Relaxed structures: amorphous SiO2/HfO2 with an oxide layer of 50% Ti and 50% W

Each slab has the added oxide between SiO2 below and HfO2 above. Learned potentials melted, quenched and relaxed it. DFT then relaxed only its middle, for up to 12 steps.

A slab (Hf24O116Si24Ti4W4), relaxed in r2SCAN:
172
Lattice="10.5 0 0 0 10.5 0 0 0 30" pbc="T T F"
O 4.412 6.795 5.362
O 7.144 5.593 5.463
O 6.762 8.245 5.501
O 9.366 8.758 5.51
O 7.743 0.365 5.696
O 1.712 7.989 5.692
O 9.973 4.476 5.944
O 1.966 5.513 5.898
Si 6.051 6.814 5.877
Si 2.872 6.86 6.082
Si 7.913 9.271 6.09
O 7.751 3.126 6.241
Si 8.308 4.665 6.267
Si 0.274 8.526 6.33
O 5.55 1.588 6.371
Si 7.18 1.645 6.571
Si 0.908 4.649 6.803
O 0.64 10.018 6.821
O 3.124 0.401 6.922
O 1.903 3.441 7.327
Si 4.538 0.977 7.489
O 5.881 6.712 7.489
O 10.245 7.582 7.529
O 8.402 5.485 7.664
O 3.268 7.054 7.66
O 7.734 9.245 7.739
Si 1.796 0.036 7.792
O 4.245 4.676 7.864
O 7.498 1.3 8.149
O 0.429 5.288 8.236
Si 4.544 6.226 8.247
Si 3.195 3.532 8.338
Si 9.655 6.299 8.314
O 5.365 10.351 8.34
O 4.045 2.17 8.447
O 1.057 1.199 8.687
Si 6.973 10.341 8.698
O 2.264 9.379 8.838
O 4.517 6.14 9.84
O 9.143 6.638 9.789
O 2.797 3.615 9.916
Si 0.547 1.261 10.209
O 4.586 8.647 10.221
Si 3.205 9.489 10.183
O 6.956 0.134 10.34
O 3.507 0.53 10.338
O 9.919 2.41 10.255
O 6.707 7.294 10.377
O 10.345 10.291 10.377
Si 5.17 7.263 10.778
Ti 3.334 2.232 11.004
Si 8.178 7.157 10.965
O 5.152 2.09 11.325
O 7.617 2.552 11.349
O 0.345 7.748 11.34
Si 6.56 1.32 11.446
O 1.575 1.65 11.416
O 8.529 8.669 11.426
Si 10.047 9.167 11.473
Si 9.178 2.729 11.638
O 2.537 8.921 11.551
O 2.433 6.211 12.004
Si 1.728 7.672 12.145
O 9.665 4.161 12.189
O 8.095 6.198 12.252
O 4.902 6.775 12.309
O 3.551 3.833 12.631
O 9.529 1.635 12.809
O 10.482 9.798 12.88
O 6.641 0.773 13.021
W 3.749 5.479 13.142
Si 8.837 5.121 13.188
O 1.534 7.843 13.722
O 7.739 4.117 13.908
O 4.239 0.513 13.976
W 10.407 0.698 14.137
Si 5.746 1.075 14.343
O 5.284 5.291 14.347
O 9.694 5.866 14.324
O 1.704 0.469 14.461
O 2.786 5.804 14.635
O 5.588 2.682 14.817
Si 3.158 0.026 15.078
O 9.356 10.168 15.131
O 10.287 2.183 15.231
W 6.571 4.462 15.349
Ti 2.099 7.482 15.385
O 3.174 8.95 15.411
O 6.067 0.574 15.846
O 7.533 5.852 15.851
Ti 9.543 6.247 16.132
O 0.423 7.648 16.099
O 3.418 0.864 16.458
O 7.793 3.39 16.581
Hf 5.107 2.104 16.914
O 10.148 4.728 16.854
Hf 9.568 2.655 17.045
O 5.528 4.138 16.957
Hf 9.712 9.518 17.076
O 0.75 0.24 17.203
O 8.65 7.621 17.175
O 2.809 6.855 17.297
O 8.681 0.873 17.503
O 3.287 2.788 17.966
O 2.724 9.315 18.102
Hf 2.311 0.93 18.284
O 6.339 2.04 18.471
O 0.795 2.516 18.504
O 6.124 6.111 18.578
O 0.432 8.589 18.603
O 6.234 9.495 18.64
Hf 7.079 4.157 18.677
W 2.214 7.765 18.735
Hf 2.029 4.234 18.771
O 1.06 6.032 18.767
O 8.615 9.41 18.857
Hf 7.599 7.551 18.984
Ti 7.406 0.488 19.063
O 8.805 3.099 19.093
O 8.554 5.659 19.15
O 3.714 0.446 19.645
O 3.442 4.884 19.854
O 3.7 7.719 19.912
Hf 10.207 6.082 20.25
Hf 4.975 9.592 20.204
Hf 10.194 2.241 20.26
Hf 5.025 5.974 20.254
Hf 10.101 9.428 20.285
O 0.999 0.609 20.445
O 8.925 0.701 20.378
O 6.323 4.362 20.533
O 0.78 4.151 20.551
O 8.994 7.688 20.552
O 6.404 0.455 20.689
O 1.125 7.694 20.688
O 6.242 7.694 20.68
O 5.131 2.426 22.342
O 10.385 2.425 22.318
O 5.13 5.926 22.341
O 10.383 5.924 22.318
O 5.13 9.425 22.342
O 10.383 9.424 22.318
O 2.413 2.418 22.527
O 7.658 2.428 22.526
O 2.412 5.92 22.525
O 7.657 5.925 22.526
O 2.412 9.421 22.528
O 7.655 9.426 22.528
Hf 1.298 0.67 22.806
Hf 6.542 0.676 22.823
Hf 1.298 4.17 22.803
Hf 6.542 4.175 22.824
Hf 1.297 7.671 22.803
Hf 6.542 7.674 22.824
Hf 3.878 2.419 23.925
Hf 9.135 2.425 23.906
Hf 3.877 5.92 23.923
Hf 9.135 5.924 23.906
Hf 3.878 9.419 23.925
Hf 9.134 9.424 23.906
O 2.729 0.669 24.346
O 5.173 0.673 24.298
O 7.987 0.677 24.341
O 10.425 0.674 24.274
O 2.73 4.17 24.341
O 5.173 4.173 24.299
O 7.988 4.176 24.342
O 10.428 4.171 24.274
O 2.73 7.669 24.342
O 5.173 7.671 24.299
O 7.988 7.674 24.34
O 10.427 7.675 24.273

A slab (Hf24O116Si24Ti4W4), relaxed in r2SCAN:
172
Lattice="10.5 0 0 0 10.5 0 0 0 30" pbc="T T F"
O 4.008 6.889 5.357
O 0.987 2.714 5.495
O 1.86 5.415 5.483
O 1.375 8.033 5.541
O 0.278 0.039 5.687
O 5.607 4.732 5.727
O 6.736 7.254 5.742
O 9.162 8.438 5.895
Si 2.464 6.873 5.953
O 5.872 1.86 6.078
Si 0.933 4.253 6.116
Si 5.41 6.345 6.051
O 9.908 4.815 6.222
Si 0.179 8.973 6.194
Si 1.073 1.298 6.346
O 6.916 9.828 6.34
Si 6.163 3.413 6.544
Si 7.649 8.38 6.532
O 2.594 0.757 6.568
O 7.766 3.491 6.563
Si 6.219 0.589 7.075
Si 8.824 4.387 7.362
O 1.383 4.031 7.646
O 5.21 6.527 7.649
O 2.664 7.051 7.574
O 4.829 0.07 7.771
O 0.377 8.959 7.792
O 0.527 1.597 7.876
Si 3.307 0.58 8.023
O 5.564 3.476 8.045
O 8.032 5.595 8.042
O 7.77 8.082 8.143
O 7.292 1.156 8.187
Si 3.836 6.4 8.5
O 3.392 2.081 8.645
Si 0.557 3.048 8.625
O 9.531 3.603 8.603
O 3.46 4.846 8.623
Si 4.21 3.451 8.909
O 2.446 10.055 8.985
Si 7.957 6.803 9.091
Si 1.04 9.334 9.223
Si 6.883 1.061 9.779
O 9.383 6.861 9.812
O 4.102 7.045 9.933
O 1.266 7.956 10.021
O 1.151 3.035 10.149
O 5.287 0.749 10.218
O 6.776 6.674 10.178
O 0.218 10.296 10.251
O 4.84 3.52 10.389
O 7.533 2.379 10.482
Si 0.245 6.886 10.646
O 7.281 10.202 10.643
O 1.008 5.493 10.662
Si 5.377 6.963 10.942
Si 5.754 10.074 11.331
Si 1.412 4.109 11.38
O 5.413 8.498 11.516
Si 10.305 0.168 11.764
O 9.718 1.659 11.77
Si 4.534 4.14 11.835
Si 8.275 2.376 11.926
O 2.929 4.16 11.912
O 5.116 5.683 11.94
O 10.328 7.301 12.143
O 9.062 9.665 12.178
O 5.235 0.265 12.731
O 8.516 3.741 12.74
O 0.601 3.898 12.751
O 7.375 1.512 12.946
O 5.156 3.065 12.909
O 0.804 10.37 13.021
Si 5.825 1.649 13.365
W 9.553 8.409 13.42
O 8.162 7.537 13.844
Ti 9.854 3.609 14.024
O 0.489 7.878 14.511
O 0.29 1.995 14.711
O 9.456 9.846 14.844
Ti 0.67 0.334 14.935
O 5.845 1.559 14.998
O 9.588 5.077 14.997
O 1.609 5.498 15.069
O 8.386 2.598 15.559
Ti 10.434 6.585 15.635
O 2.436 10.305 15.677
O 3.917 7.981 16.251
W 7.041 1.922 16.381
O 3.783 4.499 16.462
O 9.183 7.679 16.511
O 7.644 0.124 16.747
W 2.176 5.026 16.693
Ti 9.117 9.485 16.723
O 0.125 0.026 16.904
W 3.471 9.483 16.929
O 6.216 3.404 16.98
O 1.066 3.646 17.03
O 4.9 0.076 17.12
O 1.157 6.809 17.065
O 2.205 9.254 18.348
O 7.213 1.786 18.501
O 2.077 5.296 18.72
O 1.963 1.839 18.816
O 7.219 5.469 18.806
O 4.641 8.759 18.819
O 7.186 8.796 18.775
O 9.993 8.871 18.794
O 9.94 1.907 18.855
O 4.746 5.433 18.909
O 10.029 5.354 18.909
Hf 5.937 0.088 19.038
Hf 0.696 0.243 19.022
O 4.785 1.917 19.031
Hf 5.947 3.696 19.023
Hf 0.635 7.058 19.04
Hf 0.746 3.545 19.12
Hf 6.039 7.095 19.252
Hf 8.552 1.863 20.306
Hf 8.569 5.351 20.331
O 2.157 7.226 20.337
Hf 8.564 8.88 20.338
Hf 3.309 1.881 20.358
O 7.407 3.56 20.444
Hf 3.372 5.362 20.359
Hf 3.321 8.916 20.367
O 7.416 0.152 20.491
O 2.141 0.056 20.555
O 2.167 3.636 20.59
O 9.947 0.119 20.736
O 7.419 7.134 20.7
O 4.717 0.039 20.752
O 9.919 3.605 20.795
O 4.679 3.697 20.803
O 4.689 7.14 20.837
O 9.926 7.148 20.761
O 3.54 1.872 22.469
O 8.791 1.875 22.458
O 3.54 5.371 22.47
O 8.794 5.377 22.455
O 3.536 8.879 22.47
O 8.79 8.886 22.455
O 0.822 1.876 22.661
O 6.068 1.873 22.663
O 0.822 5.374 22.657
O 6.068 5.376 22.656
O 0.819 8.878 22.663
O 6.066 8.876 22.657
Hf 10.206 0.128 22.943
Hf 4.955 3.624 22.95
Hf 10.207 3.624 22.94
Hf 10.209 7.125 22.939
Hf 4.952 0.125 22.953
Hf 4.954 7.125 22.95
Hf 7.546 1.874 24.046
Hf 7.544 5.376 24.04
Hf 7.543 8.877 24.042
Hf 2.292 1.873 24.055
Hf 2.291 5.371 24.053
Hf 2.29 8.875 24.056
O 3.588 0.124 24.431
O 8.839 0.128 24.418
O 3.588 3.621 24.426
O 8.839 3.627 24.411
O 3.589 7.124 24.426
O 8.841 7.128 24.408
O 1.144 0.126 24.477
O 6.398 0.123 24.475
O 1.144 3.625 24.477
O 6.399 3.629 24.471
O 1.146 7.122 24.471
O 6.4 7.127 24.47

A slab (Hf24O116Si24Ti4W4), relaxed in r2SCAN:
172
Lattice="10.5 0 0 0 10.5 0 0 0 30" pbc="T T F"
O 7.545 0.778 5.273
O 10.329 0.141 5.389
O 1.851 8.677 5.501
O 4.796 1.503 5.617
O 2.401 5.958 5.719
O 2.276 0.732 5.767
O 6.737 3.185 5.785
Si 8.825 0.057 6.002
Si 6.364 1.635 6.03
O 4.416 7.71 6.002
O 8.548 8.969 5.997
Si 1.202 10.078 6.094
O 6.147 5.694 6.197
Si 2.773 7.508 6.154
O 2.776 3.269 6.277
Si 3.366 1.736 6.384
O 0.393 4.509 6.733
Si 2.027 4.667 6.687
Si 6.69 4.343 6.898
O 9.346 6.672 6.938
Si 5.548 6.995 6.959
Si 8.456 7.984 7.262
O 8.212 4.478 7.44
O 8.913 0.657 7.534
Si 9.656 5.201 7.549
O 6.854 7.806 7.471
O 6.475 1.238 7.612
O 0.888 9.844 7.685
O 2.497 7.604 7.754
O 3.584 1.217 7.9
O 5.593 3.934 8.04
O 2.55 5.073 8.175
O 4.798 6.534 8.319
Si 7.773 1.135 8.596
O 9.142 8.653 8.567
Si 3.217 6.475 8.665
Si 0.05 9.358 8.987
O 10.115 5.268 9.096
O 8.289 2.518 9.255
Si 3.919 1.146 9.481
Si 5.4 3.726 9.639
O 7.41 0.189 9.849
O 5.161 2.13 9.834
O 0.893 8.304 9.901
O 10.256 0.088 10.017
O 4.342 10.149 9.979
O 2.864 6.563 10.21
O 6.743 4.334 10.325
O 4.107 4.34 10.358
O 2.663 1.591 10.458
Si 7.95 3.298 10.649
Si 10.458 4.985 10.654
O 1.481 4.432 10.962
Si 2.936 5.169 11.06
O 9.329 3.948 11.185
Si 7.298 0.631 11.423
Si 0.645 7.802 11.439
O 10.39 6.379 11.454
O 7.232 2.237 11.634
Si 4.594 9.761 11.557
Si 10.122 10.429 11.639
O 4.46 8.188 11.871
Si 2.385 1.203 12.016
O 6.064 10.281 11.997
O 10.145 8.884 12.084
O 8.693 0.365 12.182
O 0.843 0.784 12.279
O 3.416 0.025 12.395
O 1.924 7.845 12.401
O 3.384 5.715 12.519
Si 3.41 7.34 12.787
O 2.578 2.466 13.084
O 6.306 6.591 13.532
O 8.296 4.675 13.928
O 5.225 1.131 14.229
O 3.67 7.639 14.348
O 0.128 3.388 14.618
O 7.62 2.092 14.652
W 1.954 3.041 14.752
W 7.073 5.678 14.773
O 7.817 9.928 14.859
O 2.878 4.407 15.347
O 5.7 4.517 15.339
W 6.262 0.374 15.39
W 8.886 3.058 15.43
O 0.098 8.236 15.35
O 7.988 7.042 15.737
Ti 8.882 8.669 15.735
O 2.1 1.871 15.945
Ti 3.791 8.215 16.043
O 5.341 9.438 16.023
O 2.504 9.572 16.142
O 8.21 4.357 16.429
O 9.426 1.909 16.707
Ti 4.494 4.982 16.692
O 5.094 6.725 16.699
O 6.316 1.385 16.881
O 2.396 7.293 16.938
Ti 1.034 8.772 16.855
O 9.537 9.586 17.146
O 5.49 4.549 18.114
O 3.112 4.7 18.083
O 1.021 10.144 18.439
Hf 9.664 0.865 18.531
O 4.134 2.195 18.493
O 0.48 7.639 18.464
O 7.79 7.706 18.543
O 0.819 2.141 18.663
O 0.49 5.105 18.684
O 4.189 10.109 18.674
O 7.694 0.163 18.765
O 7.83 5.195 18.779
Hf 2.221 6.356 18.842
Hf 6.119 6.465 18.824
Hf 5.776 0.979 18.859
Hf 2.527 1.094 19.015
O 4.173 7.093 19.028
Hf 9.4 6.398 19.119
O 9.166 2.595 19.712
Hf 4.169 3.838 19.807
O 6.069 2.596 20.034
Hf 0.679 3.648 20.064
Hf 7.722 9.089 20.11
Hf 7.654 3.807 20.194
Hf 4.198 8.778 20.206
Hf 0.685 8.975 20.177
O 2.527 2.626 20.368
O 2.302 7.825 20.351
O 6.077 7.881 20.35
O 9.617 10.405 20.448
O 2.445 5.102 20.531
O 5.86 5.175 20.533
O 9.443 7.838 20.514
O 5.918 10.343 20.602
O 2.41 10.363 20.627
O 9.474 5.045 20.68
O 4.201 3.963 22.249
O 7.704 3.965 22.247
O 0.693 9.215 22.244
O 4.202 9.213 22.244
O 7.712 9.215 22.244
O 0.7 3.963 22.252
O 0.7 1.242 22.438
O 4.202 1.238 22.44
O 7.703 1.242 22.435
O 0.699 6.489 22.44
O 4.2 6.488 22.441
O 7.701 6.491 22.436
Hf 2.449 0.128 22.727
Hf 5.954 0.126 22.726
Hf 9.451 0.123 22.729
Hf 2.448 5.374 22.734
Hf 5.951 5.375 22.731
Hf 9.449 5.372 22.732
Hf 0.7 2.708 23.834
Hf 4.202 2.71 23.831
Hf 7.703 2.708 23.829
Hf 0.698 7.962 23.828
Hf 4.201 7.961 23.828
Hf 7.703 7.961 23.827
O 2.451 4.003 24.207
O 5.953 4.003 24.202
O 9.447 4.001 24.205
O 2.447 9.254 24.195
O 5.954 9.253 24.196
O 9.452 9.252 24.207
O 2.451 1.562 24.255
O 5.952 1.561 24.254
O 9.451 1.558 24.256
O 2.449 6.814 24.256
O 5.951 6.813 24.254
O 9.448 6.809 24.256

A slab (Hf24O116Si24Ti4W4), relaxed in r2SCAN:
172
Lattice="10.5 0 0 0 10.5 0 0 0 30" pbc="T T F"
O 3.939 5.173 5.405
O 6.318 6.711 5.382
O 1.421 1.264 5.636
O 8.316 8.392 5.561
O 9.181 1.003 5.702
O 1.202 4.577 5.7
O 3.978 0.631 5.837
O 0.269 9.429 5.837
O 8.992 4.563 5.899
O 10.44 6.802 5.908
O 5.67 9.144 5.869
O 6.534 1.057 6.061
Si 5.37 5.598 6.074
Si 6.825 8.054 6.143
Si 0.126 0.5 6.22
O 6.305 4.277 6.23
Si 2.709 4.539 6.293
Si 9.786 8.22 6.267
Si 10.389 5.257 6.381
Si 5.329 0.082 6.511
Si 2.78 1.459 6.505
O 3.137 3.019 6.59
Si 7.97 1.132 6.784
Si 7.769 4.099 6.889
O 8.038 2.604 7.419
O 4.993 6.322 7.474
O 2.613 5.385 7.677
O 0.086 0.824 7.832
O 7.034 8.044 7.772
O 9.595 8.329 7.882
O 8.042 10.459 7.896
O 2.591 0.856 8.006
O 10.423 5.112 8.016
O 5.168 0.045 8.134
O 7.86 4.992 8.238
Si 3.793 6.082 8.518
Si 8.206 8.943 8.461
Si 1.27 0.757 8.933
Si 9.235 4.966 9.108
O 3.315 7.45 9.214
O 4.454 5.08 9.575
O 1.32 9.843 9.74
Si 4.996 0.404 9.765
O 9.83 3.702 9.935
O 8.037 8.82 10.023
O 0.901 1.717 10.116
O 4.077 1.756 10.158
O 9.017 6.052 10.286
O 4.416 9.525 10.433
O 6.412 0.711 10.531
O 2.127 3.736 10.749
Si 3.692 8.086 10.667
Si 0.597 3.132 10.772
Si 5.043 5.402 11.045
O 6.634 5.426 11.138
Si 3.497 2.902 11.21
Si 1.112 9.324 11.266
O 4.534 6.911 11.445
O 10.235 8.502 11.417
O 2.36 8.332 11.547
Si 8.643 8.7 11.508
Si 8.092 5.883 11.624
O 4.542 4.037 11.764
Si 7.128 0.793 12.003
O 7.938 2.199 12.144
O 8.208 10.079 12.219
O 0.032 2.992 12.276
O 8.06 7.38 12.262
O 1.031 10.464 12.42
O 3.102 2.135 12.582
O 8.63 4.751 12.639
Si 9.018 3.182 12.887
O 6.021 0.568 13.175
Ti 0.874 0.082 14.224
Ti 2.962 2.721 14.278
O 9.149 2.817 14.436
O 3.594 4.336 14.614
O 1.824 8.975 14.707
O 1.478 1.683 14.79
Ti 5.882 0.558 15.003
O 9.813 10.157 14.977
O 4.187 1.645 15.175
O 6.91 1.811 15.496
O 1.856 6.064 15.536
O 6.82 9.459 15.713
O 9.928 7.602 15.779
W 1.214 7.661 15.822
O 6.094 4.914 15.904
O 4.352 7.098 16.194
Hf 8.682 2.558 16.326
O 8.686 4.92 16.257
Hf 4.162 5.166 16.388
Hf 8.713 9.205 16.382
O 4.592 10.255 16.478
O 2.834 3.097 16.832
W 3.404 1.225 16.966
O 1.987 0.294 17.128
O 8.55 0.636 17.074
O 7.236 7.267 17.079
Hf 5.422 8.49 17.102
O 0.088 3.271 17.165
W 7.306 5.406 17.207
O 1.605 8.122 17.498
O 7.348 3.323 17.682
W 1.412 3.827 18.213
O 2.941 5.164 18.169
O 5.493 5.312 18.279
O 0.565 5.593 18.422
O 9.213 9.076 18.433
O 4.267 1.536 18.476
O 3.987 8.248 18.606
O 6.283 9.44 18.833
Hf 7.932 0.195 19.017
O 1.718 2.192 18.988
O 8.225 5.2 18.978
Hf 2.365 6.946 19.008
O 9.178 1.926 19.178
Ti 7.738 3.284 19.552
O 6.679 1.593 19.688
O 0.864 3.987 20.116
Hf 9.899 5.578 20.208
O 0.885 7.308 20.235
Hf 5.153 5.42 20.332
Hf 4.998 8.713 20.312
Hf 10.141 8.914 20.339
O 0.788 0.042 20.4
Hf 0.226 1.921 20.413
Hf 4.836 2.006 20.401
O 6.122 7.108 20.515
O 6.294 3.78 20.578
O 3.567 6.958 20.706
O 4.134 0.119 20.822
O 3.767 3.669 20.778
O 8.656 10.343 20.823
O 9.011 3.724 20.879
O 8.956 7.215 20.863
O 4.879 1.873 22.472
O 10.128 1.872 22.47
O 4.879 5.378 22.471
O 10.129 5.382 22.468
O 4.879 8.879 22.471
O 10.13 8.88 22.469
O 2.351 1.883 22.665
O 7.601 1.883 22.665
O 2.352 5.382 22.666
O 7.6 5.382 22.664
O 2.351 8.881 22.664
O 7.603 8.881 22.665
Hf 3.467 0.132 22.954
Hf 8.717 0.132 22.953
Hf 3.466 3.632 22.958
Hf 8.714 3.634 22.954
Hf 3.466 7.133 22.955
Hf 8.717 7.132 22.953
Hf 0.881 1.879 24.054
Hf 6.131 1.879 24.056
Hf 0.88 5.381 24.054
Hf 6.131 5.381 24.056
Hf 0.881 8.88 24.054
Hf 6.133 8.88 24.055
O 4.838 0.132 24.427
O 10.087 0.132 24.426
O 4.838 3.631 24.429
O 10.088 3.633 24.424
O 4.838 7.135 24.427
O 10.087 7.133 24.426
O 2.028 0.131 24.478
O 7.279 0.131 24.478
O 2.028 3.631 24.482
O 7.279 3.633 24.481
O 2.028 7.131 24.479
O 7.28 7.13 24.48

A slab (Hf24O116Si24Ti4W4), relaxed in r2SCAN:
172
Lattice="10.5 0 0 0 10.5 0 0 0 30" pbc="T T F"
O 1.486 5.811 5.225
O 1.448 0.438 5.519
O 2.027 2.975 5.481
O 0.643 8.482 5.581
O 9.312 0.175 5.9
O 3.98 1.221 5.896
Si 1.259 4.335 5.938
O 10.128 4.132 5.978
O 6.756 0.891 6.062
Si 1.515 7.2 6.134
O 5.111 9.277 6.143
Si 0.287 9.986 6.141
Si 2.407 1.551 6.215
O 3.102 7.544 6.348
Si 5.26 0.381 6.467
Si 8.188 0.898 6.874
Si 4.492 8.036 7.026
O 8.543 2.497 7.201
Si 9.067 4.085 7.233
O 7.865 5.227 7.155
O 5.612 6.841 7.221
O 1.867 4.511 7.441
O 0.76 6.857 7.54
O 2.063 1.444 7.845
O 0.387 9.993 7.764
Si 6.961 6.324 8.02
O 5.217 0.581 8.068
O 8.077 10.421 8.219
Si 0.943 5.465 8.361
O 10.018 4.666 8.484
O 7.754 7.709 8.453
O 4.125 8.691 8.483
Si 0.948 0.635 8.765
Si 7.755 9.153 9.145
Si 4.861 9.972 9.176
O 6.701 5.396 9.354
O 10.318 1.603 9.555
O 1.845 5.484 9.696
O 6.276 9.4 9.791
O 1.624 10.255 9.948
O 9.052 9.051 10.101
O 4.164 0.402 10.318
O 2.669 2.813 10.314
O 8.32 3.346 10.334
Si 7.501 4.764 10.632
Si 9.278 2.067 10.787
Si 2.395 4.379 10.762
Si 3.486 1.634 11.144
O 8.373 5.999 11.227
O 8.456 0.721 11.301
O 3.824 4.846 11.374
Si 9.135 9.738 11.556
Si 1.665 10.058 11.567
O 6.408 4.381 11.772
O 1.238 4.457 11.863
O 4.615 2.433 12.008
O 2.416 0.903 12.13
O 10.022 2.529 12.145
O 2.444 8.757 12.093
O 0.135 9.993 12.099
Si 4.909 4.013 12.249
Si 8.722 6.943 12.531
O 5.125 6.978 12.548
O 8.454 8.571 12.471
O 10.316 6.723 12.712
Si 0.802 5.471 13.053
Hf 3.421 7.67 13.416
O 2.182 6.141 13.527
Si 9.974 2.906 13.718
O 7.78 6.432 13.744
O 4.946 4.508 13.825
O 4.535 9.655 13.762
Ti 5.971 6.215 13.871
O 10.378 4.467 13.953
O 8.452 2.58 14.244
O 0.575 2.051 14.541
O 4.11 1.946 14.695
O 6.425 0.853 15.022
W 4.626 0.224 15.121
O 5.078 7.142 15.111
O 2.691 3.806 15.334
O 2.715 8.035 15.278
Si 7.383 2.166 15.377
O 2.655 0.179 15.506
O 9.971 10.287 15.524
Ti 2.047 2.058 15.583
O 6.332 3.351 15.711
W 4.443 3.716 15.938
O 0.027 7.519 15.95
Hf 1.258 9.183 16.065
O 9.017 5.107 16.417
O 4.956 9.685 16.636
O 8.242 1.68 16.699
O 4.326 5.309 16.753
Hf 4 7.412 16.931
W 9.161 0.025 17.122
W 10.071 6.232 17.145
O 4.147 2.516 17.17
O 1.516 1.974 17.273
O 7.841 9.325 17.273
O 2.485 8.771 17.579
O 1.141 5.516 17.686
O 0.185 9.736 17.815
O 5.549 7.697 18.157
Ti 6.163 9.465 18.238
O 9.286 7.056 18.553
O 6.338 0.707 18.787
O 9.07 0.782 18.869
O 6.26 3.666 18.904
O 3.675 0.382 19.045
O 3.296 6.992 18.972
Hf 2.51 2.154 19.1
O 9.068 3.799 19.131
O 3.564 3.912 19.136
Hf 7.598 2.366 19.353
Hf 2.188 5.324 19.534
Hf 2.235 9.417 19.491
O 1.157 3.474 19.936
O 1.289 0.689 19.953
O 5.866 9.149 20.108
Hf 4.805 7.293 20.424
O 0.578 8.779 20.384
Hf 5.111 3.976 20.503
O 0.556 5.849 20.514
Hf 9.965 0.188 20.618
Hf 5.034 0.565 20.597
Ti 9.953 4.096 20.606
O 5.959 5.788 20.561
Hf 9.619 7.309 20.584
O 6.258 2.161 20.933
O 3.629 2.085 20.978
O 8.998 2.098 21.03
O 3.468 9.051 21.012
O 8.675 9.135 21.017
O 3.462 5.634 21.09
O 8.709 5.57 21.104
O 4.706 0.359 22.689
O 9.953 0.369 22.677
O 4.71 3.862 22.687
O 9.955 3.866 22.681
O 4.71 7.354 22.692
O 9.957 7.363 22.682
O 2.179 0.355 22.873
O 7.426 0.369 22.881
O 2.18 3.854 22.875
O 7.428 3.871 22.886
O 2.184 7.353 22.88
O 7.428 7.366 22.884
Hf 3.296 2.106 23.166
Hf 8.541 2.119 23.166
Hf 3.298 5.603 23.17
Hf 8.543 5.618 23.17
Hf 3.296 9.105 23.172
Hf 8.541 9.118 23.164
Hf 0.706 0.357 24.261
Hf 5.957 0.364 24.275
Hf 0.707 3.855 24.265
Hf 5.957 3.864 24.277
Hf 0.708 7.355 24.266
Hf 5.959 7.362 24.279
O 4.663 2.114 24.644
O 9.914 2.114 24.637
O 9.911 5.613 24.643
O 9.91 9.118 24.635
O 1.855 2.103 24.688
O 7.106 2.116 24.697
O 1.852 5.602 24.689
O 4.66 5.606 24.652
O 7.105 5.618 24.703
O 1.851 9.104 24.689
O 4.66 9.111 24.65
O 7.103 9.116 24.694
